Relaxed structures: Fm-3m Ag(111) on Immm Na2PtO2(001)

10 cells of Ag(111) on 5 of Na2PtO2(001), with [21-3] along [2-10]; the film is strained by +2.9% and −4.1% in the plane and +0.7% along its normal. The learned potential PET-MAD placed the film on the substrate, for up to three pairs of terminations. DFT then relaxed up to 6 Å on each side of the interface, with the rest of the substrate held and the rest of the film rigid, and the same atoms of each slab alone.

The interface (Ag50Na40O40Pt20), relaxed in r2SCAN+rVV10:
150
Lattice="-6.2719 4.5388 0 -3.1359 -9.0776 0 0 0 43.2" pbc="T T F"
Na -3.137 -9.068 7.003
Na -6.273 -4.529 7.003
Na -3.137 -4.529 7.003
Na -6.273 0.01 7.003
Na -3.137 0.01 7.003
O -6.267 -6.799 7.173
O -3.131 -6.799 7.173
O -6.267 -2.261 7.173
O -3.131 -2.26 7.173
O -6.267 2.278 7.173
Pt -4.7 -6.809 8.473
Pt -7.836 -2.27 8.473
Pt -4.7 -2.27 8.473
Pt -1.564 -2.27 8.473
Pt -4.7 2.269 8.473
O -6.267 -6.806 9.806
O -3.131 -6.806 9.806
O -6.267 -2.268 9.806
O -3.131 -2.268 9.806
O -6.267 2.271 9.806
Na -6.275 -4.538 10.191
Na -3.139 -4.538 10.191
Na -6.275 0.001 10.191
Na -3.139 0.001 10.191
Na -0.003 0.001 10.191
Na -4.698 -6.809 11.539
Na -7.834 -2.27 11.539
Na -4.698 -2.27 11.539
Na -1.562 -2.27 11.539
Na -4.698 2.269 11.539
O -7.84 -4.539 11.893
O -4.704 -4.539 11.893
O -1.568 -4.539 11.893
O -4.704 0 11.893
O -1.568 0 11.893
Pt -6.272 -4.539 13.218
Pt -3.136 -4.539 13.218
Pt -6.272 0 13.218
Pt -3.136 0 13.218
Pt 0 0 13.218
O -7.84 -4.539 14.543
O -4.704 -4.539 14.543
O -1.568 -4.539 14.543
O -4.704 0 14.543
O -1.568 0 14.543
Na -4.704 -6.808 14.864
Na -7.84 -2.269 14.864
Na -4.704 -2.269 14.864
Na -1.568 -2.269 14.864
Na -4.704 2.269 14.864
Na -6.272 -4.539 16.248
Na -3.136 -4.539 16.248
Na -6.272 0 16.248
Na -3.136 0 16.248
Na 0 0 16.248
O -3.136 -6.808 16.569
O -6.272 -2.269 16.569
O -3.136 -2.269 16.569
O -6.272 2.269 16.569
O -3.136 2.269 16.569
Pt -4.704 -6.808 17.894
Pt -7.84 -2.269 17.894
Pt -4.704 -2.269 17.894
Pt -1.568 -2.269 17.894
Pt -4.704 2.269 17.894
O -6.272 -6.804 19.211
O -3.136 -6.805 19.211
O -6.272 -2.269 19.211
O -3.136 -2.27 19.211
O -6.271 2.271 19.21
Na -9.394 -4.537 19.556
Na -6.263 -4.536 19.566
Na -3.139 -4.537 19.565
Na -6.273 0.002 19.556
Na -3.13 0.001 19.55
Na -4.703 -6.809 20.916
Na -7.839 -2.266 20.916
Na -4.703 -2.268 20.924
Na -1.566 -2.267 20.92
Na -4.702 2.274 20.921
O -7.821 -4.531 21.287
O -4.703 -4.541 21.299
O -1.578 -4.537 21.285
O -4.704 0.004 21.26
O -1.549 0 21.261
Pt -9.402 -4.53 22.606
Pt -6.27 -4.53 22.63
Pt -3.13 -4.535 22.627
Pt -6.265 0.004 22.6
Pt -3.127 0.004 22.583
O -7.844 -4.517 23.92
O -4.704 -4.533 23.935
O -7.826 0.01 23.906
O -4.685 0.011 23.881
O -1.568 0.001 23.884
Na -4.726 -6.812 24.075
Na -4.635 -2.256 24.116
Na -1.556 -2.266 24.116
Na -7.791 -2.248 24.07
Na -4.745 2.281 24.112
Ag -4.926 -4.684 26.497
Ag -7.771 -3.823 26.626
Ag -3.392 -0.157 26.587
Ag -2.123 -5.592 26.736
Ag -0.556 -1.069 26.741
Ag -6.195 0.764 26.691
Ag -4.296 -7.42 26.842
Ag -2.77 -2.861 26.811
Ag -5.608 -1.968 26.838
Ag -3.95 2.565 26.861
Ag -2.67 -7.231 29.109
Ag -5.508 -6.305 29.145
Ag -3.354 -4.503 29.084
Ag -6.152 -3.62 29.064
Ag -1.129 -2.69 29.117
Ag -3.963 -1.768 29.133
Ag -6.792 -0.855 29.131
Ag -1.781 0.034 29.103
Ag -4.581 0.933 29.1
Ag -5.226 3.678 29.119
Ag -3.294 -8.839 31.463
Ag -3.922 -6.116 31.463
Ag -6.744 -5.208 31.463
Ag -1.726 -4.3 31.463
Ag -4.549 -3.393 31.463
Ag -7.371 -2.485 31.463
Ag -2.354 -1.577 31.463
Ag -5.176 -0.669 31.463
Ag -2.981 1.146 31.463
Ag -5.803 2.054 31.463
Ag -4.489 -7.704 33.815
Ag -2.294 -5.888 33.815
Ag -5.117 -4.98 33.815
Ag -7.939 -4.073 33.815
Ag -2.921 -3.165 33.815
Ag -5.744 -2.257 33.815
Ag -0.726 -1.349 33.815
Ag -3.549 -0.442 33.815
Ag -6.371 0.466 33.815
Ag -4.176 2.282 33.815
Ag -2.863 -7.463 36.193
Ag -5.685 -6.555 36.193
Ag -3.49 -4.739 36.193
Ag -6.313 -3.832 36.193
Ag -1.295 -2.924 36.193
Ag -4.118 -2.016 36.193
Ag -6.94 -1.108 36.193
Ag -1.922 -0.201 36.193
Ag -4.745 0.707 36.193
Ag -5.372 3.43 36.193

The strained slab of Fm-3m Ag(111) alone (Ag50), relaxed in r2SCAN+rVV10:
50
Lattice="-6.2719 4.5388 0 -3.1359 -9.0776 0 0 0 23.04" pbc="T T F"
Ag -4.327 -7.44 6.792
Ag -2.13 -5.625 6.791
Ag -4.953 -4.718 6.791
Ag -7.777 -3.811 6.791
Ag -2.757 -2.902 6.792
Ag -5.582 -1.994 6.791
Ag -0.564 -1.086 6.792
Ag -3.387 -0.18 6.79
Ag -6.206 0.73 6.792
Ag -4.011 2.546 6.793
Ag -2.699 -7.214 9.165
Ag -5.521 -6.306 9.167
Ag -3.327 -4.491 9.164
Ag -6.15 -3.583 9.163
Ag -1.132 -2.676 9.165
Ag -3.954 -1.768 9.166
Ag -6.776 -0.86 9.166
Ag -1.76 0.048 9.164
Ag -4.581 0.956 9.164
Ag -5.21 3.679 9.166
Ag -3.274 -8.806 11.52
Ag -3.901 -6.083 11.52
Ag -6.724 -5.175 11.52
Ag -1.706 -4.267 11.52
Ag -4.528 -3.359 11.52
Ag -7.351 -2.452 11.52
Ag -2.333 -1.544 11.52
Ag -5.156 -0.636 11.52
Ag -2.96 1.179 11.52
Ag -5.783 2.087 11.52
Ag -4.469 -7.67 13.872
Ag -2.274 -5.855 13.872
Ag -5.096 -4.947 13.872
Ag -7.919 -4.039 13.872
Ag -2.901 -3.132 13.872
Ag -5.724 -2.224 13.872
Ag -0.706 -1.316 13.872
Ag -3.528 -0.408 13.872
Ag -6.351 0.499 13.872
Ag -4.156 2.315 13.872
Ag -2.843 -7.43 16.25
Ag -5.665 -6.522 16.25
Ag -3.47 -4.706 16.25
Ag -6.292 -3.798 16.25
Ag -1.275 -2.891 16.25
Ag -4.097 -1.983 16.25
Ag -6.92 -1.075 16.25
Ag -1.902 -0.167 16.25
Ag -4.724 0.74 16.25
Ag -5.352 3.464 16.25
